Relaxed structures: I4/mcm CsN3(110) on P4mm BaTiO3(210)

2 cells of CsN3(110) on 2 of BaTiO3(210), with [001] along [001]; the film is strained by +1.2% and −3.2% in the plane and +0.8% along its normal. The learned potential PET-MAD placed the film on the substrate, for up to three pairs of terminations. DFT then relaxed up to 6 Å on each side of the interface, with the rest of the substrate held and the rest of the film rigid, and the same atoms of each slab alone.

The interface (22 Ba, 16 Cs, 48 N, 66 O and 22 Ti atoms), relaxed in r2SCAN+rVV10:
174
Lattice="8.0758 0 0 0 8.891 0 0 0 51.84" pbc="T T F"
O 3.878 2.6 6.741
O 7.916 2.6 6.741
Ti 2.057 2.871 7.173
Ti 6.095 2.871 7.173
O 1.995 7.292 7.184
O 6.033 7.292 7.184
Ba 4.03 8.812 7.821
Ba 8.068 8.812 7.821
O 1.975 4.438 7.919
O 6.013 4.438 7.919
O 1.952 1.781 8.574
O 5.99 1.781 8.574
Ti 2.083 6.333 8.629
Ti 6.121 6.333 8.629
O 3.945 6.262 8.854
O 7.983 6.262 8.854
O 1.95 8.058 9.732
O 5.988 8.058 9.732
Ba 0.004 3.646 9.762
Ba 4.042 3.646 9.762
O 3.93 0.906 10.525
O 7.968 0.906 10.525
Ti 2.094 0.82 10.662
Ti 6.132 0.82 10.662
O 1.968 5.273 10.675
O 6.005 5.273 10.675
O 1.96 2.625 11.448
O 5.998 2.625 11.448
Ba 0.011 7.054 11.443
Ba 4.049 7.054 11.443
O 1.974 0 12.376
O 6.012 0 12.376
Ti 2.087 4.446 12.376
O 3.953 4.446 12.376
Ti 6.125 4.446 12.376
O 7.991 4.446 12.376
Ba 0.013 1.778 13.265
Ba 4.051 1.778 13.265
O 1.974 6.224 13.265
O 6.012 6.224 13.265
O 1.974 3.556 14.154
O 6.012 3.556 14.154
Ti 2.087 8.002 14.154
O 3.953 8.002 14.154
Ti 6.125 8.002 14.154
O 7.991 8.002 14.154
O 1.974 0.889 15.043
O 6.012 0.889 15.043
Ba 0.013 5.335 15.043
Ba 4.051 5.335 15.043
Ti 2.087 2.667 15.932
O 3.953 2.667 15.932
Ti 6.125 2.667 15.932
O 7.991 2.667 15.932
O 1.974 7.113 15.932
O 6.012 7.113 15.932
Ba 0.013 0 16.821
Ba 4.051 0 16.821
O 1.974 4.446 16.821
O 6.012 4.446 16.821
O 1.974 1.778 17.71
O 6.012 1.778 17.71
Ti 2.087 6.224 17.71
O 3.953 6.224 17.71
Ti 6.125 6.224 17.71
O 7.991 6.224 17.71
Ba 0.013 3.556 18.599
Ba 4.051 3.556 18.599
O 1.974 8.002 18.599
O 6.012 8.002 18.599
Ti 2.087 0.889 19.488
O 3.953 0.889 19.488
Ti 6.125 0.889 19.488
O 7.991 0.889 19.488
O 1.974 5.335 19.488
O 6.012 5.335 19.488
O 1.969 2.689 20.374
O 6.008 2.693 20.374
Ba 0.012 7.148 20.403
Ba 4.047 7.148 20.402
O 1.972 0.034 21.233
O 6.01 0.041 21.239
Ti 2.102 4.483 21.222
Ti 6.141 4.482 21.215
O 3.944 4.448 21.301
O 7.981 4.448 21.3
Ba 0.007 1.727 22.127
Ba 4.038 1.727 22.131
O 1.958 6.178 22.16
O 5.995 6.186 22.159
O 6.015 3.526 23.045
O 1.979 3.514 23.053
Ti 6.089 7.949 23.136
Ti 2.055 7.962 23.139
O 3.963 7.979 23.057
O 7.994 7.979 23.058
O 1.937 0.805 24.034
Ba 0.02 5.341 24.026
Ba 4.047 5.339 24.017
O 5.97 0.807 24.065
Ti 2.055 2.718 24.698
Ti 6.096 2.721 24.675
O 1.984 7.148 24.768
O 6.017 7.14 24.772
O 3.939 2.476 24.903
O 7.974 2.475 24.895
O 5.95 4.15 25.734
O 1.909 4.178 25.71
Ba 4.03 8.764 25.702
Ba 8.057 8.775 25.684
N 2.026 1.35 27.205
N 6.089 1.275 27.558
Cs 3.917 4.007 27.595
Cs 7.959 4.055 27.648
N 0.709 7.397 28.214
N 1.802 1.556 28.342
N 4.524 7.431 28.402
N 5.821 1.567 28.663
N 5.239 6.651 28.919
N 1.111 6.754 29.103
N 5.932 5.854 29.445
N 1.578 1.797 29.472
N 5.55 1.888 29.769
N 1.488 6.111 30.027
Cs 7.447 8.511 31.105
Cs 3.383 8.575 31.173
Cs 3.453 4.064 31.293
Cs 7.465 4.096 31.547
N 1.404 1.869 32.51
N 5.442 6.314 32.51
N 5.988 0.823 33.699
N 1.398 1.868 33.697
N 5.432 1.865 33.697
N 4.879 2.911 33.691
N 1.95 5.268 33.699
N 1.394 6.311 33.697
N 5.436 6.313 33.697
N 0.841 7.356 33.691
N 1.399 1.87 34.882
N 5.437 6.315 34.882
Cs 7.462 4.097 35.878
Cs 3.424 8.543 35.878
Cs 3.424 4.095 36.147
Cs 7.462 8.54 36.147
N 5.442 1.869 37.14
N 1.404 6.314 37.14
N 1.95 0.823 38.33
N 1.394 1.865 38.327
N 5.436 1.868 38.327
N 0.841 2.911 38.321
N 5.988 5.268 38.33
N 1.398 6.313 38.327
N 5.432 6.311 38.327
N 4.879 7.356 38.321
N 5.437 1.87 39.512
N 1.399 6.315 39.512
Cs 3.419 4.095 40.403
Cs 7.457 8.541 40.403
Cs 7.459 4.094 40.875
Cs 3.421 8.54 40.875
N 1.401 1.869 41.885
N 5.439 6.315 41.885
N 5.801 0.754 42.833
N 5.441 1.872 42.829
N 5.08 2.989 42.819
N 1.763 5.199 42.833
N 1.403 6.317 42.829
N 1.042 7.435 42.819
N 1.361 1.865 43.061
N 5.399 6.31 43.061
N 1.32 1.864 44.237
N 5.358 6.309 44.237
Cs 3.392 4.046 45.045
Cs 7.43 8.492 45.045

The strained slab of I4/mcm CsN3(110) alone (16 Cs and 48 N atoms), relaxed in r2SCAN+rVV10:
64
Lattice="8.0758 0 0 0 8.891 0 0 0 32" pbc="T T F"
Cs 7.482 4.405 7.027
Cs 3.444 8.85 7.027
N 5.474 2.173 7.762
N 1.436 6.619 7.762
N 5.47 2.172 8.942
N 1.432 6.618 8.942
N 1.804 1.058 9.217
N 1.428 2.173 9.207
N 1.052 3.288 9.205
N 5.842 5.504 9.217
N 5.466 6.619 9.207
N 5.09 7.734 9.205
N 5.466 2.171 10.118
N 1.429 6.617 10.118
Cs 3.446 4.393 11.146
Cs 7.484 8.838 11.146
Cs 7.486 4.39 11.645
Cs 3.448 8.836 11.645
N 1.433 2.17 12.498
N 5.471 6.615 12.498
N 6.018 1.124 13.688
N 1.427 2.169 13.685
N 5.462 2.167 13.686
N 4.909 3.212 13.679
N 1.98 5.569 13.688
N 1.424 6.612 13.686
N 5.465 6.614 13.685
N 0.871 7.657 13.679
N 1.429 2.171 14.87
N 5.467 6.617 14.87
Cs 7.491 4.399 15.866
Cs 3.453 8.844 15.866
Cs 3.454 4.396 16.136
Cs 7.492 8.841 16.136
N 5.471 2.17 17.129
N 1.433 6.615 17.129
N 1.98 1.124 18.318
N 1.424 2.167 18.316
N 5.465 2.169 18.315
N 0.871 3.212 18.309
N 6.018 5.569 18.318
N 1.427 6.614 18.315
N 5.462 6.612 18.316
N 4.909 7.657 18.309
N 5.467 2.171 19.501
N 1.429 6.617 19.501
Cs 3.449 4.396 20.391
Cs 7.487 8.842 20.391
Cs 7.489 4.395 20.864
Cs 3.451 8.841 20.864
N 1.43 2.171 21.873
N 5.468 6.616 21.873
N 5.83 1.055 22.821
N 5.471 2.173 22.818
N 5.109 3.29 22.808
N 1.793 5.5 22.821
N 1.433 6.618 22.818
N 1.071 7.736 22.808
N 1.391 2.166 23.049
N 5.429 6.612 23.049
N 1.35 2.165 24.226
N 5.388 6.61 24.226
Cs 3.421 4.348 25.034
Cs 7.459 8.793 25.034

The interface (22 Ba, 16 Cs, 48 N, 66 O and 22 Ti atoms), relaxed in r2SCAN+rVV10:
174
Lattice="8.0758 0 0 0 8.891 0 0 0 51.84" pbc="T T F"
O 1.963 1.147 6.621
O 6.001 1.147 6.621
Ba 4.011 5.435 6.753
Ba 8.049 5.435 6.753
O 3.969 2.899 7.409
O 8.007 2.899 7.409
O 1.975 7.042 7.475
O 6.013 7.042 7.475
Ti 2.055 2.573 7.598
Ti 6.093 2.573 7.598
Ba 0.012 0.02 8.053
Ba 4.05 0.02 8.053
O 1.955 4.552 8.208
O 5.993 4.552 8.208
Ti 2.047 6.312 9.184
O 3.962 6.265 9.216
Ti 6.085 6.312 9.184
O 8 6.265 9.216
O 1.974 1.81 9.26
O 6.012 1.81 9.26
O 1.954 8.04 10.102
O 5.992 8.04 10.102
Ba 0.009 3.605 10.155
Ba 4.047 3.605 10.155
Ti 2.115 0.859 11.021
O 3.939 0.886 10.982
Ti 6.153 0.859 11.021
O 7.977 0.886 10.982
O 1.971 5.321 11.022
O 6.009 5.321 11.022
O 1.974 2.667 11.892
O 6.012 2.667 11.892
Ba 0.013 7.113 11.892
Ba 4.051 7.113 11.892
O 1.974 0 12.781
O 6.012 0 12.781
Ti 2.087 4.446 12.781
O 3.953 4.446 12.781
Ti 6.125 4.446 12.781
O 7.991 4.446 12.781
Ba 0.013 1.778 13.67
Ba 4.051 1.778 13.67
O 1.974 6.224 13.67
O 6.012 6.224 13.67
O 1.974 3.556 14.559
O 6.012 3.556 14.559
Ti 2.087 8.002 14.559
O 3.953 8.002 14.559
Ti 6.125 8.002 14.559
O 7.991 8.002 14.559
O 1.974 0.889 15.448
O 6.012 0.889 15.448
Ba 0.013 5.335 15.448
Ba 4.051 5.335 15.448
Ti 2.087 2.667 16.337
O 3.953 2.667 16.337
Ti 6.125 2.667 16.337
O 7.991 2.667 16.337
O 1.974 7.113 16.337
O 6.012 7.113 16.337
Ba 0.013 0 17.226
Ba 4.051 0 17.226
O 1.974 4.446 17.226
O 6.012 4.446 17.226
O 1.974 1.778 18.115
O 6.012 1.778 18.115
Ti 2.087 6.224 18.115
O 3.953 6.224 18.115
Ti 6.125 6.224 18.115
O 7.991 6.224 18.115
Ba 0.013 3.556 19.004
Ba 4.051 3.556 19.004
O 1.974 8.002 19.004
O 6.012 8.002 19.004
Ti 2.087 0.889 19.893
O 3.953 0.889 19.893
Ti 6.125 0.889 19.893
O 7.991 0.889 19.893
O 1.974 5.335 19.893
O 6.012 5.335 19.893
O 1.956 2.701 20.844
O 6.009 2.703 20.79
Ba 4.062 7.165 20.819
Ba 8.073 7.181 20.849
O 1.967 0.073 21.608
O 6.016 0.058 21.603
Ti 2.051 4.531 21.56
Ti 6.166 4.469 21.635
O 3.896 4.406 21.731
O 8.017 4.413 21.727
Ba 4.033 1.655 22.472
O 6.012 6.169 22.526
Ba 0.048 1.682 22.575
O 1.95 6.14 22.571
O 3.933 7.947 23.411
O 6.003 3.547 23.483
O 8.026 7.937 23.483
Ti 2.069 7.875 23.71
Ti 6.125 7.887 23.659
O 1.89 3.524 24.007
Ba 4.021 5.372 24.224
O 6.072 0.823 24.346
O 2.019 0.846 24.546
Ba 8.039 5.313 24.577
Ti 5.91 2.501 24.999
O 5.997 6.933 25.123
O 2.024 6.904 25.157
Ti 2.327 2.416 25.331
O 4.103 2.83 25.504
O 7.283 3.024 25.885
Cs 7.958 8.786 26.894
N 1.812 2.767 27.23
Cs 4.206 5.647 27.714
N 1.655 2.533 28.384
N 6.987 6.547 28.733
N 6.111 1.148 29.146
N 1.785 7.87 29.234
N 5.605 2.205 29.253
N 5.087 3.254 29.383
N 1.821 6.707 29.411
N 1.495 2.319 29.504
N 1.884 5.543 29.565
N 6.261 6.656 29.646
N 5.518 6.723 30.566
Cs 3.74 0.251 31.245
Cs 7.668 4.368 31.233
Cs 7.782 0.006 31.527
Cs 3.678 4.521 31.877
N 5.728 2.293 32.597
N 1.69 6.738 32.597
N 2.236 1.247 33.786
N 1.68 2.289 33.784
N 5.722 2.292 33.784
N 1.127 3.335 33.778
N 6.274 5.692 33.786
N 1.684 6.737 33.784
N 5.718 6.735 33.784
N 5.165 7.78 33.778
N 5.723 2.294 34.969
N 1.686 6.739 34.969
Cs 7.748 0.076 35.965
Cs 3.71 4.521 35.965
Cs 3.711 0.073 36.234
Cs 7.748 4.519 36.234
N 1.69 2.293 37.227
N 5.728 6.738 37.227
N 6.274 1.247 38.417
N 1.684 2.292 38.414
N 5.718 2.289 38.414
N 5.165 3.335 38.408
N 2.236 5.692 38.417
N 1.68 6.735 38.414
N 5.722 6.737 38.414
N 1.127 7.78 38.408
N 1.686 2.294 39.599
N 5.723 6.739 39.599
Cs 3.705 0.074 40.49
Cs 7.743 4.519 40.49
Cs 7.745 0.073 40.962
Cs 3.707 4.518 40.962
N 5.725 2.293 41.972
N 1.687 6.739 41.972
N 2.049 1.178 42.92
N 1.689 2.296 42.916
N 1.328 3.413 42.906
N 6.087 5.623 42.92
N 5.727 6.741 42.916
N 5.366 7.859 42.906
N 5.685 2.289 43.148
N 1.647 6.734 43.148
N 5.644 2.288 44.324
N 1.606 6.733 44.324
Cs 3.678 0.025 45.132
Cs 7.716 4.471 45.132
